Relaxed structures: amorphous SiO2/HfO2 with an oxide layer of 50% Li and 50% Rb

Each slab has the added oxide between SiO2 below and HfO2 above. Learned potentials melted, quenched and relaxed it. DFT then relaxed only its middle, for up to 12 steps.

A slab (Hf24Li4O100Rb4Si24), relaxed in r2SCAN:
156
Lattice="10.5 0 0 0 10.5 0 0 0 28" pbc="T T F"
O 1.267 0.123 5.057
O 2.345 2.781 5.229
O 0.49 7.967 5.162
O 6.557 0.323 5.252
O 9.202 10.196 5.298
O 3.813 0.568 5.37
O 9.549 5.747 5.55
Si 0.176 9.542 5.63
Si 2.338 1.19 5.687
O 1.743 5.409 5.715
O 5.148 8.707 5.658
O 7.135 4.186 5.876
O 4.388 4.452 5.943
Si 0.481 6.482 5.948
Si 5.132 10.328 5.915
O 7.004 6.656 5.971
Si 2.765 4.144 6.085
Si 7.849 10.387 6.183
Si 8.097 5.47 6.251
Si 6.256 7.944 6.59
Si 5.749 4.013 6.766
O 7.51 8.94 6.854
O 0.181 9.492 7.244
O 1.971 1.234 7.271
O 5.652 2.505 7.32
O 7.8 0.941 7.444
O 5.297 0.058 7.54
O 0.517 6.892 7.522
O 2.685 3.723 7.655
O 8.501 5.274 7.826
O 5.387 7.601 7.92
Si 6.307 1.23 8.092
O 5.978 4.854 8.157
Si 0.326 8.301 8.312
Si 2.272 2.344 8.4
Si 7.361 5.144 8.978
O 3.573 2.016 9.335
O 1.638 8.373 9.259
O 9.52 8.36 9.29
O 1.078 2.727 9.441
Si 5.787 7.506 9.458
O 7.113 6.595 9.623
O 6.07 1.339 9.685
O 6.239 8.931 10.087
O 7.861 4.16 10.161
O 4.58 6.846 10.293
Rb 8.966 0.955 10.502
Si 4.661 1.717 10.518
O 9.65 6.01 10.482
Si 9.457 7.584 10.735
Si 1.641 8.722 10.843
O 1.495 10.318 10.921
Si 1.121 3.287 10.995
Si 8.954 4.757 11.286
O 10.062 3.552 11.377
O 2.086 4.527 11.372
O 3.893 0.657 11.484
O 5.144 2.893 11.525
O 0.303 8.078 11.532
O 8.192 8.027 11.653
O 2.935 8.259 11.671
Si 6.75 8.919 11.651
Si 4.228 7.28 11.818
O 1.601 2.09 11.949
Si 2.343 0.636 12.088
O 7.093 10.307 12.252
O 5.573 8.017 12.415
O 8.412 5.271 12.657
O 3.785 6.047 12.724
Si 2.662 4.858 12.916
Si 5.034 3.003 13.171
Li 8.322 7.017 13.351
O 2.094 0.086 13.526
O 3.529 3.571 13.46
Li 6.591 0.158 13.933
O 6.15 3.922 13.897
O 1.493 5.216 13.908
O 5.352 1.621 13.987
Li 7.645 4.925 14.249
Rb 0.8 8.322 14.341
Rb 0.255 2.236 14.547
O 8.605 7.336 15.1
O 7.7 0.822 15.365
Hf 6.643 2.537 15.421
Li 0.725 5.464 15.476
O 8.313 3.76 15.555
Rb 3.442 0.439 15.837
O 4.986 2.831 16.654
O 1.959 2.591 16.885
Hf 8.103 7.49 16.926
O 4.42 8.728 16.936
O 1.685 8.822 16.913
O 1.793 5.616 17.016
O 6.958 5.742 17.045
O 6.937 9.206 16.98
O 4.304 5.777 17.078
Hf 8.213 0.265 17.293
O 7.41 2.275 17.421
Hf 3.352 4.008 17.353
Hf 8.321 4.264 17.489
Hf 3.127 7.422 17.509
O 9.494 6.056 17.617
O 10.151 0.831 17.662
O 9.359 8.951 17.729
O 10.03 3.713 18.409
O 4.723 0.545 18.504
Hf 0.899 2.167 18.503
Hf 5.575 9.193 18.542
Hf 0.667 9.36 18.461
Hf 5.742 2.195 18.645
Hf 0.616 5.538 18.638
Hf 5.685 5.806 18.664
O 4.565 3.911 18.928
O 6.996 7.456 19.024
O 1.799 0.44 19.109
O 7.212 0.388 19.073
O 1.979 3.993 19.08
O 7.105 4.124 19.116
O 1.562 7.435 19.052
O 4.38 7.445 19.096
O 0.665 2.212 20.738
O 5.911 2.218 20.744
O 0.656 5.716 20.742
O 5.908 5.712 20.729
O 0.658 9.207 20.744
O 5.911 9.208 20.737
O 3.189 2.21 20.937
O 8.437 2.215 20.932
O 3.182 5.712 20.931
O 8.435 5.715 20.941
O 3.186 9.21 20.932
O 8.436 9.216 20.945
Hf 2.073 0.461 21.223
Hf 7.324 0.464 21.228
Hf 2.072 3.961 21.221
Hf 7.321 3.965 21.222
Hf 2.068 7.462 21.226
Hf 7.323 7.463 21.222
Hf 4.657 2.212 22.327
Hf 9.908 2.214 22.321
Hf 4.659 5.711 22.314
Hf 9.906 5.713 22.329
Hf 4.657 9.209 22.319
Hf 9.909 9.213 22.331
O 0.702 0.463 22.694
O 5.95 0.461 22.695
O 0.701 3.965 22.694
O 3.51 3.963 22.748
O 5.951 3.968 22.694
O 0.7 7.464 22.704
O 3.51 7.461 22.746
O 5.95 7.458 22.69
O 3.511 0.459 22.75
O 8.762 0.47 22.756
O 8.759 3.962 22.751
O 8.758 7.464 22.756

A slab (Hf24Li4O100Rb4Si24), relaxed in r2SCAN:
156
Lattice="10.5 0 0 0 10.5 0 0 0 29" pbc="T T F"
O 7.506 3.908 5.397
O 5.923 6.235 5.587
O 10.264 2.8 5.674
Si 8.931 3.667 6.183
O 4.933 3.802 6.23
Si 6.281 4.722 6.158
O 3.517 6.931 6.215
O 5.306 8.948 6.228
O 1.143 0.468 6.304
O 2.437 2.69 6.311
O 4.754 1.205 6.522
O 9.44 5.187 6.493
Si 5.055 7.336 6.452
Si 0.943 2.064 6.59
O 1.452 8.335 6.71
Si 3.985 2.627 6.859
O 1.377 5.684 7.035
Si 2.263 7.018 7.219
Si 4.836 10.209 7.187
Si 1.723 9.815 7.289
Rb 8.456 10.237 7.511
O 8.547 2.899 7.566
O 6.855 5.044 7.647
O 3.308 9.922 7.614
Si 10.419 5.594 7.714
O 5.298 7.05 8.039
O 0.447 2.175 8.159
O 3.798 2.827 8.463
O 10.167 6.987 8.491
O 5.816 10.239 8.493
Si 6.586 6.3 8.632
Si 9.658 3 8.744
O 7.691 7.498 8.697
O 1.031 9.946 8.711
O 2.628 7.058 8.799
O 10.247 4.505 8.896
Si 9.082 7.495 9.576
O 9.443 9.054 9.914
O 3.858 9.148 9.997
O 9.078 2.397 10.098
Si 3.979 2.831 10.074
Si 5.437 9.535 10.054
O 6.36 5.88 10.161
Si 2.852 7.888 10.167
Si 0.465 9.608 10.182
O 5.575 2.697 10.389
O 3.388 4.209 10.625
O 6.148 8.223 10.587
O 3.283 1.488 10.747
O 1.427 8.445 10.735
O 9.381 6.581 10.831
O 5.878 0.205 11.055
O 0.444 0.38 11.131
O 3.339 6.825 11.22
Si 5.932 1.712 11.634
Si 6.017 6.844 11.625
Si 8.767 2.77 11.669
O 8.55 4.335 11.827
Si 3.58 5.305 11.848
O 7.423 2.015 12.152
O 5.153 5.49 12.244
Si 8.869 5.898 12.231
Si 3.39 1.066 12.369
O 7.479 6.725 12.419
O 9.987 2.264 12.617
Si 0.48 0.942 12.682
O 4.754 1.914 12.757
O 3.588 10.017 12.815
O 5.327 8.011 12.944
O 1.966 1.558 12.978
O 2.562 5.038 13.014
Li 0.873 4.676 13.327
O 9.94 5.892 13.393
Rb 1.773 7.774 13.504
O 0.078 10.281 13.678
Si 4.688 9.199 13.853
Li 6.811 7.364 14.018
O 5.744 10.357 14.276
Rb 8.232 3.622 14.869
O 6.71 5.928 15.034
O 8.265 0.585 15.181
O 3.955 8.582 15.172
Rb 4.221 4.765 15.266
Hf 9.669 9.675 15.446
Hf 6.484 0.837 15.916
O 8.659 7.966 15.877
O 0.787 8.404 15.938
O 5.816 2.665 16.257
Hf 0.09 6.644 16.519
O 1.646 5.461 16.683
Hf 7.326 6.585 16.668
O 9.011 5.274 16.848
O 5.456 10.084 17.045
O 10.087 0.059 17.081
Hf 3.978 8.657 17.315
O 5.814 7.651 17.485
O 6.06 5.037 17.568
Li 1.024 9.374 17.64
O 2.691 10.235 17.65
O 2.693 3.039 17.899
O 7.241 1.375 17.977
Hf 6.004 3.101 18.269
O 3.573 6.75 18.274
O 10.376 6.905 18.382
Hf 2.382 4.893 18.498
Hf 2.61 1.308 18.872
Hf 9.208 5.221 18.921
Hf 9.683 0.451 18.977
O 4.753 1.626 19.023
Hf 5.489 6.249 19.025
O 7.688 6.583 18.968
Hf 6.042 10.465 18.969
O 0.686 1.643 19.212
O 7.714 3.825 19.325
O 0.612 4.436 19.349
Li 9.217 8.108 19.272
O 4.391 4.422 19.355
O 4.476 9.21 19.353
O 0.326 9.42 19.404
O 7.84 9.616 19.403
O 2.451 0.218 21.032
O 5.952 0.222 21.032
O 9.452 0.217 21.033
O 2.45 5.465 21.016
O 5.947 5.469 21.015
O 9.454 5.466 21.019
O 2.451 2.936 21.216
O 5.953 2.94 21.219
O 9.455 2.936 21.214
O 2.45 8.191 21.223
O 5.952 8.194 21.226
O 9.45 8.19 21.223
Hf 0.703 4.053 21.498
Hf 4.201 4.052 21.497
Hf 7.704 4.052 21.495
Hf 0.701 9.305 21.515
Hf 4.201 9.304 21.514
Hf 7.702 9.306 21.516
Hf 2.452 1.468 22.614
Hf 5.953 1.47 22.613
Hf 9.454 1.47 22.613
Hf 2.45 6.711 22.605
Hf 5.95 6.712 22.605
Hf 9.451 6.714 22.606
O 0.705 0.171 22.99
O 4.202 0.17 22.989
O 7.702 0.172 22.991
O 0.701 2.615 23.032
O 4.2 2.613 23.03
O 7.705 2.615 23.029
O 0.704 5.416 22.974
O 4.199 5.415 22.973
O 7.699 5.417 22.969
O 0.699 7.858 23.036
O 4.199 7.856 23.034
O 7.702 7.858 23.038

A slab (Hf24Li4O100Rb4Si24), relaxed in r2SCAN:
156
Lattice="10.5 0 0 0 10.5 0 0 0 28" pbc="T T F"
O 0.204 5.249 5.177
O 2.096 7.242 5.31
O 9.776 2.42 5.432
O 10 7.893 5.532
O 7.37 8.236 5.515
O 7.091 1.838 5.577
O 4.869 7.239 5.646
O 8.949 10.359 5.641
Si 0.604 6.722 5.797
Si 10.411 3.842 6.014
Si 8.625 1.405 6.064
Si 8.78 8.806 6.114
O 4.255 3.054 6.182
Si 3.409 7.758 6.155
O 3.461 9.398 6.179
Si 6.324 7.329 6.368
Si 5.748 2.313 6.465
O 1.421 3.504 6.597
O 7.015 5.874 6.557
O 9.135 4.276 6.927
O 5.224 0.851 6.986
Si 2.862 2.906 7.103
Si 3.783 0.12 7.211
O 2.651 1.291 7.173
O 6.499 3.457 7.337
Si 7.624 4.631 7.381
O 0.657 6.54 7.415
O 3.221 7.095 7.633
O 8.755 1.414 7.707
O 6.136 8.044 7.831
O 8.639 8.682 7.762
Si 1.826 6.92 8.456
O 3.176 3.6 8.562
Si 7.291 8.768 8.722
O 3.758 9.966 8.672
O 7.843 4.937 8.945
O 7.026 10.352 8.969
Si 7.999 1.181 9.119
O 1.577 8.381 9.149
O 6.883 2.328 9.482
O 1.922 5.767 9.544
O 0.786 3.349 9.657
Si 2.135 4.13 9.703
Si 2.641 9.469 9.795
Li 5.254 1.171 10.025
Si 7.083 3.881 10.081
O 7.571 7.992 10.087
Li 0.785 1.585 10.234
O 9.058 1.28 10.362
O 2.021 0.207 10.528
O 5.676 4.371 10.678
O 3.628 8.558 10.734
Rb 9.94 5.681 10.816
O 3.03 4.066 11.039
O 8.096 3.564 11.318
O 4.668 2.035 11.512
Si 4.474 3.612 11.589
Si 7.462 7.999 11.746
Si 8.932 2.22 11.754
Li 3.089 0.934 12.048
O 5.832 7.904 12.015
O 10.377 2.813 12.132
Si 4.358 8.488 12.138
O 7.926 9.502 12.154
O 8.233 6.859 12.485
O 8.273 1.35 12.945
O 4.297 9.9 13.043
O 4.457 4.233 13.116
O 1.852 1.52 13.31
O 3.482 7.706 13.294
Si 0.915 2.825 13.412
O 1.749 4.217 13.48
Si 8.561 10.246 13.458
O 10.158 10.096 13.617
Rb 0.458 7.279 14.178
Si 3.224 4.275 14.251
Si 3.6 9.02 14.318
Rb 5.771 1.49 14.451
Rb 6.038 6.347 14.478
O 0.064 2.516 14.747
O 7.87 9.781 14.821
O 2.234 9.657 14.854
Hf 0.774 0.627 14.957
O 3.256 5.677 15.043
O 3.447 2.987 15.186
O 4.44 8.789 15.647
O 9.952 0.296 16.447
O 9.629 7.702 16.728
O 1.857 0.894 16.828
O 4.353 0.896 16.84
O 7.378 4.505 16.836
O 7.217 0.814 16.93
O 1.724 4.241 16.928
O 1.944 7.814 16.878
O 7.081 7.82 16.881
Hf 8.335 9.621 16.907
Hf 2.949 5.958 17.042
Hf 3.166 9.688 17.107
Hf 3.264 2.639 17.217
Li 8.264 2.45 17.308
O 4.36 4.442 17.287
Hf 8.267 6.21 17.313
O 4.415 6.897 17.918
O 9.926 2.524 18.202
Hf 0.421 0.758 18.347
Hf 0.511 7.816 18.323
Hf 5.846 0.836 18.369
Hf 6.006 4.155 18.422
Hf 0.54 4.14 18.498
O 9.839 5.831 18.45
Hf 5.854 7.983 18.499
O 4.625 9.58 18.497
O 9.819 9.527 18.556
O 4.713 2.525 18.68
O 1.877 9.58 18.789
O 1.933 2.527 18.9
O 7.17 2.577 18.903
O 1.852 6.044 18.869
O 7.017 6.09 18.905
O 7.188 9.604 18.854
O 0.741 0.806 20.538
O 5.989 0.805 20.539
O 0.74 4.304 20.535
O 5.989 4.305 20.54
O 0.739 7.811 20.537
O 5.99 7.804 20.537
O 3.268 0.809 20.732
O 8.518 0.803 20.737
O 3.268 4.308 20.734
O 8.516 4.302 20.734
O 3.267 7.81 20.729
O 8.517 7.806 20.735
Hf 2.154 2.558 21.02
Hf 7.402 2.552 21.024
Hf 2.154 6.06 21.017
Hf 7.403 6.054 21.022
Hf 2.151 9.56 21.018
Hf 7.403 9.555 21.023
Hf 4.737 0.806 22.124
Hf 9.991 0.804 22.125
Hf 4.739 4.307 22.125
Hf 9.99 4.303 22.121
Hf 4.737 7.808 22.12
Hf 9.99 7.807 22.123
O 0.785 2.558 22.494
O 3.592 2.559 22.549
O 6.034 2.555 22.497
O 0.786 6.059 22.491
O 3.593 6.06 22.544
O 6.036 6.059 22.497
O 8.845 6.054 22.546
O 0.781 9.56 22.493
O 3.587 9.559 22.548
O 6.028 9.555 22.491
O 8.843 2.555 22.551
O 8.839 9.555 22.556

A slab (Hf24Li4O100Rb4Si24), relaxed in r2SCAN:
156
Lattice="10.5 0 0 0 10.5 0 0 0 28" pbc="T T F"
O 7.592 0.254 5.118
O 5.003 0.852 5.109
O 8.409 8.034 5.124
O 10.147 10.115 5.344
O 2.281 0.068 5.395
O 7.334 5.437 5.496
O 4.732 4.597 5.558
Si 8.635 9.6 5.646
O 6.743 2.852 5.664
Si 6.46 1.243 5.779
O 2.041 4.934 5.832
Si 3.574 0.929 5.907
O 3.147 2.494 5.862
O 9.927 5.965 5.929
Si 8.407 6.592 5.954
Si 6.264 4.363 6.114
Si 3.355 4.049 6.247
Si 0.918 10.482 6.293
Si 0.693 5.272 6.7
O 0.814 1.424 7.015
O 8.428 9.501 7.255
O 3.861 0.274 7.383
O 6.341 0.931 7.371
O 0.218 3.897 7.364
O 7.872 6.981 7.446
O 0.94 9.397 7.497
O 5.873 8.886 7.562
O 6.105 4.55 7.745
O 3.555 4.084 7.872
O 1.153 6.205 7.927
Si 7.405 8.448 7.951
Si 5.293 10.36 8.023
Si 0.314 2.493 8.106
O 9.287 2.164 8.499
Si 4.897 4.13 8.786
Si 0.56 9.437 9.079
Si 1.099 6.637 9.436
O 1.205 2.449 9.496
O 9.778 10.334 9.528
O 5.367 2.794 9.557
O 0.171 7.953 9.587
O 7.545 8.377 9.564
O 5.234 10.42 9.614
Si 9.054 1.262 9.817
O 2.621 7.01 9.782
O 1.895 9.922 9.856
O 4.51 5.129 10.014
O 7.502 1.37 10.129
O 5.13 7.577 10.188
O 0.463 5.446 10.291
Si 3.948 6.547 10.557
Si 6.425 2.438 10.744
Si 6.596 7.862 10.779
O 9.791 1.855 11.136
Si 0.865 2.24 11.101
Si 5.317 10.395 11.23
O 7.04 3.784 11.379
Si 2.282 10.034 11.428
O 7.219 6.574 11.529
O 6.389 9.227 11.71
O 3.852 10.01 11.747
O 1.7 1.03 11.814
O 5.684 1.393 11.779
Si 0.288 5.062 11.856
O 1.023 3.594 11.988
O 3.559 6.664 12.122
O 9.223 5.02 12.188
O 1.7 8.722 12.196
Si 7.575 5.095 12.303
O 1.044 6.2 12.722
Rb 9.389 8.328 12.732
Si 2.273 7.308 12.951
O 7.033 5.049 13.757
O 2.503 7.591 14.462
Rb 1.638 1.898 14.744
Rb 6.952 2.224 14.661
Rb 6.809 9.269 14.822
O 4.1 0.312 15.225
O 9.382 0.41 15.205
O 9.755 7.555 15.225
Li 3.148 9.226 15.247
Li 10.272 9.317 15.293
Li 0.957 6.611 15.424
Li 6.936 5.565 15.599
O 5.503 5.737 16.93
O 0.201 2.37 16.999
O 5.452 2.372 16.96
O 0.253 5.611 16.954
O 8.192 5.656 17.015
O 5.443 9.051 17.018
O 0.21 9.311 17.024
O 2.955 2.346 17.08
O 8.183 2.375 17.085
O 2.995 5.726 17.102
O 2.938 9.099 17.09
O 8.172 9.198 17.111
Hf 4.226 0.537 17.165
Hf 9.464 0.558 17.202
Hf 9.498 7.507 17.225
Hf 4.267 4.008 17.513
Hf 9.542 4.002 17.535
Hf 4.253 7.444 17.544
O 5.721 0.485 18.633
Hf 1.583 2.223 18.598
Hf 6.828 2.218 18.586
Hf 1.582 5.742 18.594
Hf 6.884 5.753 18.622
Hf 6.833 9.226 18.595
Hf 1.558 9.287 18.577
O 0.474 7.472 18.693
O 0.443 0.545 18.754
O 5.707 4.019 18.895
O 5.679 7.425 18.939
O 2.963 0.492 18.965
O 8.199 0.519 19.001
O 0.458 4.003 18.954
O 8.215 7.427 19.012
O 2.991 4.004 19.074
O 8.236 4.035 19.09
O 2.97 7.454 19.091
O 1.825 2.239 20.717
O 7.074 2.242 20.728
O 1.823 5.743 20.722
O 7.07 5.745 20.734
O 1.821 9.234 20.717
O 7.068 9.238 20.73
O 4.354 2.238 20.918
O 9.601 2.24 20.923
O 4.353 5.738 20.915
O 9.599 5.74 20.922
O 4.35 9.236 20.924
O 9.597 9.235 20.926
Hf 3.24 0.487 21.201
Hf 8.489 0.488 21.212
Hf 3.239 3.987 21.2
Hf 8.486 3.988 21.215
Hf 3.236 7.486 21.203
Hf 8.483 7.488 21.217
Hf 0.579 2.236 22.306
Hf 5.824 2.237 22.312
Hf 0.573 5.737 22.308
Hf 5.818 5.737 22.315
Hf 0.577 9.234 22.307
Hf 5.822 9.236 22.315
O 1.872 0.484 22.671
O 4.677 0.488 22.734
O 7.119 0.489 22.683
O 9.932 0.488 22.735
O 1.872 3.983 22.674
O 4.675 3.99 22.732
O 7.118 3.985 22.689
O 9.931 3.99 22.737
O 1.872 7.489 22.681
O 4.675 7.484 22.734
O 7.118 7.492 22.695
O 9.93 7.485 22.739

A slab (Hf24Li4O100Rb4Si24), relaxed in r2SCAN:
156
Lattice="10.5 0 0 0 10.5 0 0 0 29" pbc="T T F"
O 1.678 7.81 5.408
O 2.26 10.498 5.641
O 1.025 2.388 5.851
O 1.518 5.007 5.906
O 9.948 6.637 5.873
O 4.038 8.484 6.06
O 7.526 5.428 6.179
Si 1.042 6.544 6.19
Si 2.509 8.99 6.166
Si 2.102 1.363 6.516
O 3.497 2.172 6.506
O 5.216 6.1 6.541
O 5.747 3.474 6.581
Si 0.705 3.779 6.626
O 9.637 4.157 6.599
O 5.687 0.768 6.666
Si 9.001 5.64 6.728
Si 6.244 4.941 7.027
Si 4.978 2.168 7.12
Si 4.938 7.596 7.069
O 6.199 8.6 7.341
O 2.074 9.091 7.719
O 1.365 6.654 7.789
Si 6.011 10.142 7.807
O 1.629 1.094 8.065
O 0.963 3.523 8.228
O 8.922 6.267 8.22
O 4.189 7.248 8.437
O 7.383 0.137 8.475
O 9.574 1.588 8.524
O 6.573 4.87 8.634
Si 1.471 7.997 8.714
O 4.911 2.234 8.764
O 4.709 10.22 8.833
Si 0.591 2.062 8.868
O 10.448 8.305 9.141
Si 8.236 1.189 9.343
Li 8.193 3.952 9.296
Si 9.313 7.208 9.47
Si 4.438 1.023 9.786
O 7.732 7.525 9.821
Si 6.8 6.143 9.869
O 7.656 2.47 10.009
Si 3.748 6.777 9.986
O 2.421 7.837 10.018
O 2.993 5.287 10.053
O 3.01 1.127 10.395
O 5.365 6.513 10.433
O 8.798 0.048 10.453
O 0.488 2.265 10.502
O 10.018 6.266 10.604
O 7.724 5.269 10.917
O 5.524 0.984 11.028
Li 2.364 2.415 11.361
Si 2.743 5.17 11.681
Si 9.168 5.482 11.746
Rb 5.917 3.621 11.801
Rb 1.718 9.876 11.932
Si 10.261 2.474 11.983
O 3.472 6.635 11.994
Si 8.629 10.403 12.03
O 9.553 3.944 12.055
O 3.342 3.767 12.229
Si 5.729 0.45 12.528
O 9.236 1.34 12.567
O 9.449 9.113 12.587
O 7.139 10.163 12.581
O 1.46 5.282 12.669
O 1.049 2.311 12.914
O 4.492 9.974 12.927
O 9.014 6.466 13.02
O 5.841 1.663 13.617
O 0.825 7.722 13.622
Si 9.743 7.845 13.59
Hf 2.635 6.917 13.964
Hf 2.166 3.536 14.091
O 4.472 7.711 14.326
Si 4.252 9.295 14.415
O 2.671 9.461 14.793
O 2.983 5.214 14.858
O 3.293 2.229 15.037
O 9.176 8.14 15.078
Hf 5.039 1.529 15.433
O 0.763 3.928 15.45
O 5.233 10.07 15.426
Rb 9.225 1.836 16.118
O 2.176 7.217 16.065
Hf 1.48 5.334 16.636
Si 9.39 8.238 16.704
Hf 1.912 9.04 16.732
O 6.074 2.493 16.756
Rb 5.581 6.795 16.754
O 10.394 9.595 16.994
O 10.316 6.947 17.183
O 7.94 8.297 17.372
O 3.147 5.003 17.548
O 3.408 10.048 17.489
O 7.074 0.318 18.044
O 0.317 4.67 18.229
O 0.055 1.776 18.707
Hf 6.335 2.03 18.676
O 1.705 8.5 18.762
O 7.968 3.19 18.976
O 4.568 3.01 19.096
O 5.531 8.52 19.127
Hf 7.45 9.271 19.151
Hf 0.116 6.725 19.27
Hf 0.172 10.235 19.32
Hf 3.745 4.766 19.402
O 9.518 8.425 19.376
Hf 3.84 9.488 19.356
Hf 9.892 3.448 19.459
Li 7.196 4.941 19.7
O 5.087 0.567 19.831
Li 3.491 1.706 19.79
O 5.369 5.676 19.815
O 8.822 0.273 19.943
O 2.041 0.38 19.916
O 9.055 5.615 19.896
O 1.902 5.837 19.933
O 0.122 4.349 21.516
O 3.62 4.347 21.513
O 7.122 4.347 21.514
O 0.122 9.603 21.5
O 3.621 9.597 21.502
O 7.119 9.6 21.502
O 0.121 1.628 21.698
O 3.62 1.624 21.696
O 7.121 1.624 21.7
O 0.122 6.874 21.696
O 3.621 6.871 21.707
O 7.122 6.872 21.706
Hf 1.87 0.509 21.984
Hf 5.37 0.508 21.982
Hf 8.871 0.51 21.983
Hf 1.87 5.757 21.997
Hf 5.371 5.757 21.998
Hf 8.872 5.756 21.998
Hf 0.121 3.09 23.096
Hf 3.621 3.09 23.092
Hf 7.121 3.09 23.094
Hf 0.122 8.345 23.083
Hf 3.621 8.346 23.089
Hf 7.122 8.346 23.088
O 1.871 1.94 23.515
O 5.369 1.941 23.512
O 8.871 1.941 23.516
O 1.872 4.383 23.469
O 5.37 4.383 23.467
O 8.87 4.383 23.47
O 1.867 7.196 23.518
O 5.372 7.196 23.521
O 8.875 7.197 23.518
O 1.87 9.636 23.454
O 5.369 9.637 23.456
O 8.868 9.636 23.452

A slab (Hf24Li4O100Rb4Si24), relaxed in r2SCAN:
156
Lattice="10.5 0 0 0 10.5 0 0 0 28" pbc="T T F"
O 0.426 2.668 5.033
O 5.72 2.302 5.098
O 3.056 2.138 5.155
O 8.345 2.953 5.186
O 6.562 4.777 5.664
Si 6.883 3.196 5.793
Si 4.426 1.811 5.946
Si 9.728 3.36 5.894
Si 1.737 2.535 5.989
O 10.031 4.957 6.019
O 4.343 6.039 5.988
O 3.531 8.483 6.066
O 1.696 6.511 6.167
O 4.562 0.267 6.323
Si 3.181 6.99 6.568
Si 5.746 5.693 6.713
O 1.871 3.975 6.757
Si 0.891 5.282 6.859
O 1.403 1.349 7.065
O 6.633 6.939 7.201
Si 4.098 9.515 7.189
O 4.299 2.592 7.369
O 6.863 2.815 7.388
O 9.836 2.84 7.448
O 9.449 0.381 7.923
Si 0.095 1.511 8.021
O 5.412 4.876 8.074
O 5.341 8.984 8.078
Si 5.512 3.273 8.188
O 3.284 7.019 8.203
O 7.892 8.933 8.25
O 2.936 9.624 8.341
O 0.522 5.616 8.397
Si 6.588 8.017 8.405
Si 8.207 10.406 8.834
O 6.983 0.839 8.919
Si 2.634 8.235 9.125
O 1.057 7.973 9.35
O 0.563 1.728 9.577
O 5.551 2.991 9.771
Si 0.476 6.494 9.762
Rb 8.437 3.719 9.997
O 6.59 7.463 9.961
Li 5.867 0.988 10.229
O 8.811 10.036 10.343
O 9.551 6.54 10.446
Li 8.594 8.1 10.431
O 3.366 8.315 10.527
O 3.301 3.818 10.662
O 1.551 5.824 10.765
Si 4.875 3.854 11.035
O 5.385 5.389 10.982
Si 0.692 1.841 11.215
Si 6.064 6.785 11.405
Si 2.123 4.531 11.524
O 4.791 10.407 11.509
O 0.922 3.412 11.599
Si 8.553 0.373 11.731
O 7.179 1.186 11.76
O 9.719 1.518 11.82
Si 4.046 8.989 11.808
O 1.766 0.882 11.932
O 5.132 7.84 12.213
O 5.331 3.047 12.309
Li 9.271 6.097 12.265
O 7.319 6.493 12.369
O 2.76 5.06 12.878
O 8.631 9.725 12.851
Hf 5.469 1.144 12.966
O 2.939 9.274 12.963
Si 2.356 0.285 13.38
O 3.654 1.159 13.801
O 9.068 5.814 14.073
Si 7.591 6.407 14.114
O 6.375 10.355 14.12
Si 7.819 9.607 14.309
Si 2.926 4.894 14.517
O 7.603 8.016 14.492
O 1.313 0.219 14.569
Rb 9.666 2.787 14.698
O 4.221 3.958 14.821
O 6.461 5.638 14.922
Rb 0.728 7.7 14.88
O 1.49 4.296 15.011
O 3.062 6.211 15.405
O 8.679 10.416 15.36
Li 3.752 2.28 15.5
Rb 4.881 8.19 15.512
Hf 5.316 4.527 16.516
O 2.283 2.323 16.641
Hf 1.536 0.471 16.682
O 3.114 9.725 16.823
O 4.957 2.491 16.961
O 7.107 3.548 16.966
Hf 1.635 4.737 17.015
O 7.13 9.043 17.144
O 10.25 1.288 17.162
O 10.102 4.018 17.165
O 0.057 9.229 17.168
Hf 8.759 10.201 17.413
O 3.544 4.567 17.561
O 0.934 6.472 17.553
Hf 8.363 4.947 17.672
O 6.427 6.038 17.657
O 8.225 1.277 18.544
Hf 3.422 2.579 18.495
O 8.816 6.677 18.472
Hf 6.404 2.185 18.573
Hf 6.951 7.776 18.631
O 2.134 0.892 18.681
Hf 10.21 2.556 18.676
Hf 0.087 7.853 18.666
Hf 3.513 9.806 18.74
O 4.823 0.946 18.88
O 1.507 3.593 18.982
O 5.193 8.726 19.141
O 5.21 3.62 19.247
O 8.614 3.771 19.216
O 1.757 8.828 19.245
O 8.749 9.026 19.164
O 3.411 2.41 20.832
O 6.919 2.408 20.836
O 10.409 2.41 20.835
O 3.41 7.662 20.825
O 6.914 7.657 20.827
O 10.408 7.662 20.825
O 3.408 4.935 21.029
O 6.911 4.934 21.028
O 10.407 4.936 21.027
O 3.413 10.189 21.021
O 6.912 10.185 21.017
O 10.408 10.189 21.019
Hf 1.656 3.821 21.318
Hf 5.159 3.823 21.319
Hf 8.659 3.817 21.322
Hf 1.658 9.074 21.305
Hf 5.161 9.072 21.309
Hf 8.66 9.068 21.305
Hf 3.412 1.157 22.414
Hf 6.912 1.15 22.414
Hf 10.409 1.153 22.415
Hf 3.407 6.41 22.412
Hf 6.91 6.407 22.414
Hf 10.407 6.41 22.411
O 1.659 0.007 22.834
O 5.164 0.007 22.837
O 8.658 0.002 22.835
O 1.661 2.448 22.789
O 5.159 2.449 22.789
O 8.66 2.445 22.797
O 1.656 5.261 22.842
O 5.159 5.263 22.841
O 8.657 5.258 22.844
O 1.656 7.702 22.777
O 5.155 7.703 22.784
O 8.659 7.7 22.783
